Relaxed surfaces of TcRe2O6 (P-31m)

Miller indices refer to the conventional cell with roughly a = 4.7 Å, c = 5.0 Å. A slab's termination, or an adsorbate's site, needn't be the most stable one. Unless it was free, the lattice is the bulk crystal's, which may come from another functional.

A (10-11) slab (48 O, 16 Re and 8 Tc atoms), relaxed in r2SCAN:
72
Lattice="6.8473 0 0 3.2315 8.8011 0 0 0 26.6467" pbc="T T F"
O 1.546 3.597 7.268
O 3.162 7.998 7.268
O 3.703 2.011 7.879
O 5.318 6.411 7.879
Re 1.827 1.946 8.224
Re 3.443 6.346 8.224
O 6.665 1.767 8.273
O 8.28 6.168 8.273
Tc 5.154 2.998 8.608
Tc 6.77 7.399 8.608
O 2.16 0.03 8.739
O 3.776 4.43 8.739
Re 1.773 4.328 9.08
Re 3.389 8.728 9.08
O 6.63 4.177 9.362
O 8.245 8.577 9.362
O 2.179 2.541 9.998
O 3.795 6.941 9.998
O 5.082 2.307 10.393
O 6.697 6.707 10.393
O 0.55 0.682 10.93
O 2.165 5.083 10.93
Re 5.423 0.493 11.191
Re 7.038 4.893 11.191
O 3.422 0.405 11.497
O 5.038 4.805 11.497
Tc 1.989 1.732 11.786
Tc 3.605 6.133 11.786
O 7.407 3.096 11.986
O 9.023 7.497 11.986
Re 5.428 2.999 12.261
Re 7.044 7.399 12.261
O 3.443 2.841 12.555
O 5.059 7.241 12.555
O 5.778 1.193 13.059
O 7.394 5.593 13.059
O 1.838 0.96 13.588
O 3.454 5.361 13.588
O 5.789 3.712 14.092
O 7.404 8.113 14.092
Re 3.804 3.555 14.386
Re 5.42 7.955 14.386
O 1.825 3.457 14.661
O 3.441 7.858 14.661
Tc 5.627 0.421 14.861
Tc 7.243 4.821 14.861
O 4.194 1.748 15.149
O 5.809 6.148 15.149
Re 2.193 1.66 15.455
Re 3.809 6.06 15.455
O 7.066 1.471 15.716
O 8.682 5.871 15.716
O 4.15 4.246 16.254
O 5.766 8.647 16.254
O 7.053 4.012 16.649
O 8.669 8.413 16.649
O 2.602 2.376 17.285
O 4.218 6.777 17.285
Re 7.458 2.225 17.567
Re 9.074 6.626 17.566
O 5.456 2.123 17.908
O 7.072 6.523 17.908
Tc 4.078 3.555 18.038
Tc 5.694 7.956 18.038
Re 5.789 0.207 18.423
O 0.951 0.385 18.374
Re 7.404 4.608 18.423
O 2.567 4.786 18.374
O 3.913 0.142 18.768
O 5.529 4.543 18.768
O 7.685 2.956 19.379
O 9.301 7.356 19.379

A (11-20) slab (36 O, 12 Re and 6 Tc atoms), relaxed in r2SCAN:
54
Lattice="4.9776 0 0 0 8.109 0 0 0 27.9221" pbc="T T F"
O 1.839 0 7.253
O 1.335 2.701 7.343
O 1.335 5.408 7.343
Tc 0.162 4.055 8.017
Re 2.444 1.532 8.212
Re 2.444 6.577 8.212
O 3.678 0 8.844
O 3.764 2.771 8.789
O 3.764 5.338 8.789
O 1.245 4.055 9.622
O 1.189 1.362 9.655
O 1.189 6.747 9.655
Tc 4.94 0 10.384
Re 2.515 2.72 10.451
Re 2.515 5.389 10.451
O 3.734 1.325 11.205
O 3.776 4.055 11.235
O 3.734 6.784 11.205
O 1.249 0 11.934
O 1.27 2.732 12.019
O 1.27 5.377 12.019
Re 2.487 1.334 12.783
Tc 0.011 4.055 12.792
Re 2.487 6.775 12.783
O 3.733 0 13.599
O 3.727 2.732 13.555
O 3.727 5.377 13.555
O 1.255 4.055 14.322
O 1.261 1.323 14.366
O 1.261 6.786 14.366
Tc 4.977 0 15.129
Re 2.501 2.72 15.138
Re 2.501 5.389 15.138
O 3.717 1.323 15.901
O 3.717 6.786 15.901
O 3.738 4.055 15.987
O 1.212 0 16.686
O 1.254 2.729 16.716
O 1.254 5.38 16.716
Re 2.472 1.334 17.47
Tc 0.048 4.055 17.537
Re 2.472 6.775 17.47
O 3.743 0 18.299
O 3.799 2.693 18.265
O 3.799 5.416 18.265
O 1.224 1.283 19.132
O 1.31 4.055 19.077
O 1.224 6.826 19.132
Re 2.544 2.522 19.709
Re 2.544 5.587 19.709
Tc 4.826 0 19.904
O 3.653 1.354 20.578
O 3.653 6.755 20.578
O 3.149 4.055 20.668

A (11-20) slab (36 O, 12 Re and 6 Tc atoms), relaxed in r2SCAN:
54
Lattice="4.9776 0 0 0 8.109 0 0 0 27.9221" pbc="T T F"
O 1.771 0 7.289
O 1.408 2.731 7.277
O 1.408 5.378 7.277
Tc 0.162 4.055 8.023
Re 2.422 1.544 8.206
Re 2.422 6.565 8.206
O 3.684 0 8.818
O 3.778 2.762 8.8
O 3.778 5.347 8.8
O 1.248 4.055 9.606
O 1.211 1.352 9.659
O 1.211 6.757 9.659
Tc 4.93 0 10.371
Re 2.521 2.728 10.454
Re 2.521 5.381 10.454
O 3.727 1.319 11.201
O 3.779 4.055 11.239
O 3.727 6.79 11.201
O 1.241 0 11.935
O 1.271 2.736 12.017
O 1.271 5.373 12.017
Re 2.482 1.333 12.78
Tc 0.013 4.055 12.8
Re 2.482 6.776 12.78
O 3.728 0 13.598
O 3.726 2.73 13.554
O 3.726 5.379 13.554
O 1.26 4.055 14.323
O 1.261 1.324 14.366
O 1.261 6.785 14.366
Tc 4.975 0 15.121
Re 2.506 2.721 15.14
Re 2.506 5.388 15.14
O 3.717 1.318 15.904
O 3.717 6.791 15.904
O 3.747 4.055 15.986
O 1.209 0 16.682
O 1.261 2.736 16.719
O 1.261 5.373 16.719
Re 2.467 1.326 17.467
Re 2.467 6.783 17.467
Tc 0.057 4.055 17.55
O 3.74 0 18.315
O 3.777 2.703 18.261
O 3.777 5.406 18.261
O 1.21 1.293 19.121
O 1.303 4.055 19.104
O 1.21 6.816 19.121
Re 2.566 2.51 19.715
Re 2.566 5.599 19.715
Tc 4.826 0 19.897
O 3.58 1.323 20.644
O 3.217 4.055 20.632
O 3.58 6.786 20.644

A (2-1-12) slab (48 O, 16 Re and 8 Tc atoms), relaxed in r2SCAN:
72
Lattice="6.8473 0 0 0 8.109 0 0 0 29.3921" pbc="T T F"
O 0.168 0 7.186
O 2.356 1.284 8.413
O 2.356 6.825 8.413
Tc 3.807 0 8.727
Re 0.51 1.162 8.677
Re 0.51 6.947 8.677
O 5.336 1.366 8.971
O 5.043 4.055 8.992
O 5.336 6.744 8.971
O 0.481 2.729 9.932
O 0.481 5.38 9.932
O 0.854 0 10.209
Re 5.323 2.784 10.437
Re 5.323 5.326 10.437
Tc 1.91 4.055 10.485
O 3.569 0 10.647
O 3.361 2.745 10.709
O 3.361 5.364 10.709
O 5.802 1.326 11.79
O 5.802 6.783 11.79
O 5.747 4.055 11.902
Re 3.829 1.35 12.115
Re 3.829 6.759 12.115
Tc 0.38 0 12.156
O 1.826 1.321 12.436
O 1.798 4.055 12.389
O 1.826 6.788 12.436
O 4.173 2.727 13.532
O 4.173 5.382 13.532
O 4.189 0 13.556
Re 2.197 2.694 13.837
Re 2.197 5.415 13.837
Tc 5.619 4.055 13.859
O 0.22 0 14.11
O 0.205 2.726 14.147
O 0.205 5.383 14.147
O 2.568 1.328 15.243
O 2.568 6.781 15.243
O 2.554 4.055 15.28
Tc 4.002 0 15.53
Re 0.577 1.36 15.552
Re 0.577 6.749 15.552
O 5.432 4.055 15.834
O 5.448 1.328 15.858
O 5.448 6.781 15.858
O 0.976 0 17.001
O 0.947 2.733 16.954
O 0.947 5.376 16.954
Tc 2.394 4.055 17.234
Re 5.792 2.705 17.275
Re 5.792 5.404 17.275
O 3.874 0 17.488
O 3.818 2.728 17.6
O 3.818 5.381 17.6
O 6.26 1.31 18.681
O 6.051 4.055 18.742
O 6.26 6.799 18.681
Tc 0.863 0 18.905
Re 4.298 1.271 18.953
Re 4.298 6.838 18.953
O 1.92 4.055 19.181
O 2.293 1.326 19.458
O 2.293 6.783 19.458
O 4.577 0 20.398
O 4.284 2.689 20.419
O 4.284 5.42 20.419
Re 2.263 2.893 20.713
Tc 5.814 4.055 20.663
Re 2.263 5.216 20.713
O 0.418 2.77 20.976
O 0.418 5.339 20.976
O 2.605 4.055 22.204

A (21-30) slab (48 O, 16 Re and 8 Tc atoms), relaxed in r2SCAN:
72
Lattice="4.9776 0 0 -0.0072 12.4232 0 0 0 27.2736" pbc="T T F"
O 3.631 11.177 7.224
O 3.581 8.334 7.746
O 1.261 1.286 8.049
Tc 4.801 9.786 8.061
Re 2.384 12.283 8.06
O 3.182 5.607 8.171
O 3.768 2.961 8.827
Re 2.535 7.287 8.83
O 1.179 11.089 8.781
O 1.178 8.592 9.141
O 3.78 0.212 9.345
Re 2.613 4.265 9.406
Tc 0.004 1.745 9.682
O 1.326 5.87 9.737
O 3.681 10.013 9.815
O 1.295 3.135 10.248
O 3.762 7.34 10.3
Re 2.459 11.458 10.405
O 1.238 0.583 10.805
O 3.836 4.645 10.83
Re 2.454 8.848 10.839
O 3.754 1.984 11.262
Tc 0.056 6.162 11.28
O 1.204 10.3 11.39
Re 2.517 3.47 11.849
O 1.241 7.601 11.834
O 3.707 11.735 11.897
Re 2.489 0.831 12.343
O 1.285 4.998 12.309
O 3.705 9.128 12.377
O 3.732 6.438 12.795
O 1.262 2.314 12.88
Tc 4.962 10.58 12.903
O 3.747 3.766 13.396
Re 2.482 7.901 13.392
O 1.245 12.039 13.379
O 3.74 1.139 13.895
Re 2.503 5.277 13.882
O 1.238 9.412 13.878
Tc 0.023 2.597 14.371
O 3.724 10.863 14.394
O 1.254 6.739 14.479
O 1.281 4.049 14.897
Re 2.496 12.346 14.931
O 3.7 8.179 14.965
O 1.278 1.442 15.377
O 3.745 5.576 15.44
Re 2.468 9.707 15.425
O 3.782 2.877 15.884
Tc 4.929 7.015 15.994
O 1.231 11.194 16.012
Re 2.532 4.33 16.435
O 1.15 8.533 16.444
O 3.754 0.171 16.469
Re 2.526 1.72 16.868
O 1.224 5.838 16.974
O 3.69 10.043 17.027
O 1.304 3.164 17.459
O 3.66 7.308 17.537
Tc 0.004 11.432 17.592
O 1.213 0.543 17.93
Re 2.372 8.912 17.869
O 3.808 4.586 18.133
Re 2.451 5.89 18.444
O 1.217 10.216 18.447
O 3.806 2.089 18.492
O 1.804 7.57 19.104
Re 2.601 0.895 19.214
Tc 0.185 3.391 19.213
O 3.724 11.892 19.226
O 1.404 4.843 19.528
O 1.354 1.999 20.051

A (10-12) slab (72 O, 24 Re and 12 Tc atoms), relaxed in r2SCAN:
108
Lattice="9.4117 0 0 0.0038 9.5149 0 0 0 27.2487" pbc="T T F"
O 4.702 3.089 6.59
O 9.342 1.399 6.97
O 1.846 9.118 6.958
O 4.106 7.41 7.599
O 4.425 0.895 7.892
O 1.521 5.585 8.02
O 6.386 5.771 7.986
Re 3.353 8.994 7.966
Tc 4.654 2.899 8.246
Re 0.356 9.443 8.219
Tc 0.056 2.457 8.409
O 8.659 4.326 8.644
O 3.966 4.643 8.796
O 8.072 9.263 8.767
Re 5.011 6.377 9.103
Re 0.044 6.019 9.163
O 1.574 3.215 9.318
O 6.235 3.256 9.318
O 0.79 7.859 9.273
O 5.603 8.03 9.528
Re 7.081 5.063 9.74
Re 2.26 5.041 9.765
O 3.186 6.794 9.983
O 3.942 2.245 10.07
O 8.642 2.17 10.113
O 7.88 6.874 10.074
Tc 2.424 8.722 10.067
Tc 7.139 8.7 10.46
O 1.647 0.949 10.823
O 6.313 0.94 10.788
O 0.762 5.708 10.903
O 5.557 5.713 10.861
Re 7.027 2.773 11.149
Re 2.365 2.764 11.153
O 3.907 9.319 11.406
O 7.896 4.527 11.506
O 3.175 4.568 11.512
O 8.658 9.307 11.515
Re 4.72 1.591 11.817
Re 0.055 1.584 11.865
O 0.785 3.43 12.196
O 5.478 3.435 12.186
O 1.6 8.217 12.187
O 6.35 8.209 12.216
Tc 4.703 5.212 12.591
Tc 9.392 5.2 12.615
O 7.858 2.22 12.898
O 3.171 2.253 12.908
O 3.932 6.99 12.919
O 8.65 6.987 12.995
Re 4.708 8.812 13.201
Re 0.058 8.797 13.292
O 0.858 1.099 13.607
O 5.541 1.089 13.569
O 1.512 5.865 13.628
O 6.24 5.875 13.667
Re 2.316 7.682 13.943
Re 7.077 7.667 14.034
O 3.134 9.493 14.24
O 3.923 4.744 14.338
O 8.61 4.711 14.327
O 7.853 9.49 14.316
Tc 2.389 1.764 14.621
Tc 7.078 1.753 14.645
O 1.585 3.534 15.04
O 6.303 3.529 15.049
O 0.774 8.262 15.048
O 5.435 8.271 15.019
Re 2.314 5.38 15.37
Re 7.061 5.373 15.418
O 3.885 2.437 15.729
O 8.606 2.396 15.723
O 3.127 7.172 15.721
O 7.878 7.16 15.829
Re 0.005 4.2 16.082
Re 4.754 4.192 16.086
O 1.608 1.256 16.332
O 6.224 1.251 16.374
O 0.722 6.015 16.412
O 5.468 6.025 16.448
Tc 4.646 7.779 16.776
O 3.139 4.794 17.123
O 3.901 0.09 17.161
O 7.839 4.72 17.166
Tc 9.361 7.757 17.169
O 8.595 0.169 17.252
Re 0.109 1.923 17.471
Re 4.7 1.902 17.495
O 6.182 8.449 17.708
O 0.795 3.75 17.918
O 5.546 3.708 17.917
O 1.583 8.62 17.962
Re 6.771 0.587 18.133
Re 2.325 0.946 18.073
O 7.815 2.321 18.44
O 3.712 7.216 18.469
O 3.122 2.639 18.592
Tc 2.313 4.508 18.826
Tc 7.127 4.066 18.989
Re 2.017 7.036 19.016
O 5.395 1.194 19.25
O 0.848 1.379 19.215
O 7.356 6.069 19.343
Re 8.432 7.485 19.27
O 7.679 9.069 19.636
O 2.441 5.566 20.265
O 0.528 7.36 20.277
O 7.08 3.876 20.645

A (11-21) slab (120 O, 40 Re and 20 Tc atoms), relaxed in r2SCAN with the first 72 atoms held:
180
Lattice="13.6777 0 0 4.0627 13.0604 0 0 0 24.2986" pbc="T T F"
Tc 2.003 1.474 10.659
Tc 8.841 1.474 10.659
Tc 4.034 8.005 10.659
Tc 10.873 8.005 10.659
O 0.567 0.417 11.513
O 7.406 0.417 11.513
O 2.598 6.948 11.513
O 9.437 6.948 11.513
O 5.761 2.601 11.552
O 12.6 2.601 11.552
O 4.195 4.729 11.552
O 11.033 4.729 11.552
O 7.793 9.131 11.552
O 14.631 9.131 11.552
O 6.226 11.259 11.552
O 13.065 11.259 11.552
Re 5.422 0.625 11.722
Re 12.261 0.625 11.722
Re 2.207 4.992 11.722
Re 9.046 4.992 11.722
Re 7.454 7.155 11.722
Re 14.292 7.155 11.722
Re 4.239 11.522 11.722
Re 11.077 11.522 11.722
O 3.435 0.888 11.893
O 10.274 0.888 11.893
O 1.868 3.016 11.893
O 8.707 3.016 11.893
O 7.063 5.199 11.931
O 13.901 5.199 11.931
O 5.466 7.418 11.893
O 12.305 7.418 11.893
O 3.9 9.546 11.893
O 10.738 9.546 11.893
O 9.094 11.73 11.931
O 15.933 11.73 11.931
Tc 5.627 4.142 12.785
Tc 12.466 4.142 12.785
Tc 7.658 10.673 12.785
Tc 14.497 10.673 12.785
O 4.191 3.085 13.64
O 11.03 3.085 13.64
O 6.222 9.616 13.64
O 13.061 9.616 13.64
O 5.787 0.867 13.678
O 12.626 0.867 13.678
O 2.547 5.269 13.678
O 9.385 5.269 13.678
O 7.819 7.397 13.678
O 14.658 7.397 13.678
O 4.578 11.799 13.678
O 11.417 11.799 13.678
Re 3.8 1.13 13.849
Re 10.639 1.13 13.849
Re 2.208 3.293 13.849
Re 9.046 3.293 13.849
Re 5.831 7.66 13.849
Re 12.67 7.66 13.849
Re 4.239 9.823 13.849
Re 11.078 9.823 13.849
O 7.059 3.556 14.019
O 13.898 3.556 14.019
O 5.492 5.684 14.019
O 12.331 5.684 14.019
O 9.09 10.086 14.019
O 15.929 10.086 14.019
O 7.524 12.214 14.019
O 14.363 12.214 14.019
O 1.817 1.337 14.058
O 8.655 1.337 14.058
O 3.848 7.868 14.058
O 10.687 7.868 14.058
O 8.541 1.257 6.937
O 1.726 1.267 6.987
O 3.749 7.793 6.983
O 10.589 7.797 6.985
O 7.378 3.745 7.248
O 14.216 3.743 7.235
O 5.767 5.931 7.238
O 12.604 5.932 7.241
O 16.246 10.265 7.24
O 7.8 12.464 7.245
O 9.41 10.275 7.25
O 14.637 12.505 7.382
Re 6.907 2.036 7.611
Re 13.767 2.04 7.618
O 5.088 2.135 7.573
O 11.939 2.119 7.579
O 3.542 4.236 7.579
O 10.382 4.233 7.582
Re 4.008 6.004 7.62
Re 10.842 6.004 7.622
O 8.744 6.435 7.647
O 15.581 6.439 7.649
Re 8.956 8.567 7.622
O 13.962 8.647 7.58
Re 15.79 8.557 7.622
O 7.128 8.653 7.579
O 5.573 10.764 7.58
O 12.426 10.778 7.566
Re 6.033 12.534 7.621
Re 12.847 12.557 7.62
O 17.622 12.959 7.637
O 10.781 12.991 7.68
Tc 7.303 5.369 8.443
Tc 14.138 5.372 8.445
Tc 16.178 11.894 8.423
Tc 9.317 11.9 8.462
O 7.436 2.087 9.443
O 14.272 2.095 9.448
O 5.819 4.281 9.379
O 12.657 4.279 9.375
O 7.848 10.813 9.379
O 14.687 10.803 9.369
O 4.208 6.474 9.45
O 11.05 6.473 9.452
O 9.459 8.626 9.454
O 16.299 8.63 9.451
O 6.241 12.999 9.452
O 13.135 12.983 9.472
Re 5.389 2.33 9.594
Re 12.23 2.326 9.595
Re 3.827 4.452 9.596
Re 10.667 4.452 9.596
Re 7.419 8.86 9.595
Re 14.255 8.858 9.593
Re 5.854 10.983 9.596
Re 12.7 10.985 9.589
O 5.075 0.348 9.744
O 11.954 0.351 9.743
O 3.404 2.506 9.743
O 10.247 2.501 9.744
O 1.846 4.75 9.74
O 8.685 4.748 9.742
O 7.118 6.881 9.745
O 13.956 6.877 9.743
O 5.433 9.036 9.746
O 12.27 9.033 9.742
O 3.871 11.283 9.747
O 10.722 11.288 9.743
Tc 0.37 0.33 15.008
Tc 7.191 0.274 15.015
Tc 2.438 6.747 14.998
Tc 9.193 6.801 15
O 4.145 1.486 15.817
O 2.434 3.41 15.831
O 9.354 3.468 15.836
O 12.986 8.11 15.814
Re 14.702 12.731 15.848
O 10.929 1.489 15.895
Re 7.25 3.688 15.897
Re 14.021 3.774 15.918
O 7.79 5.692 15.863
O 14.65 5.747 15.874
Re 5.817 5.78 15.884
Re 12.691 5.965 15.851
O 5.953 7.826 15.877
O 10.915 9.881 15.861
O 4.754 10.083 15.881
Re 16.535 10.089 15.868
O 16.599 12.234 15.864
O 9.754 12.315 15.935
Re 7.701 12.64 15.868
Tc 12.834 10.16 16.039
Re 9.031 10.459 16.024
O 13.746 1.903 16.143
O 12.762 12.265 16.052
O 7.053 1.821 16.197
O 3.838 5.754 16.169
O 10.694 5.926 16.18
O 16.172 8.361 16.237
O 8.548 8.508 16.216
O 5.879 12.728 16.164
Tc 4.36 3.759 16.31
Tc 11.22 3.972 16.348
O 14.749 10.741 16.408
Tc 6.794 9.475 16.457
O 6.041 4.377 17.366
O 12.902 4.523 17.395
O 7.764 11.14 17.361
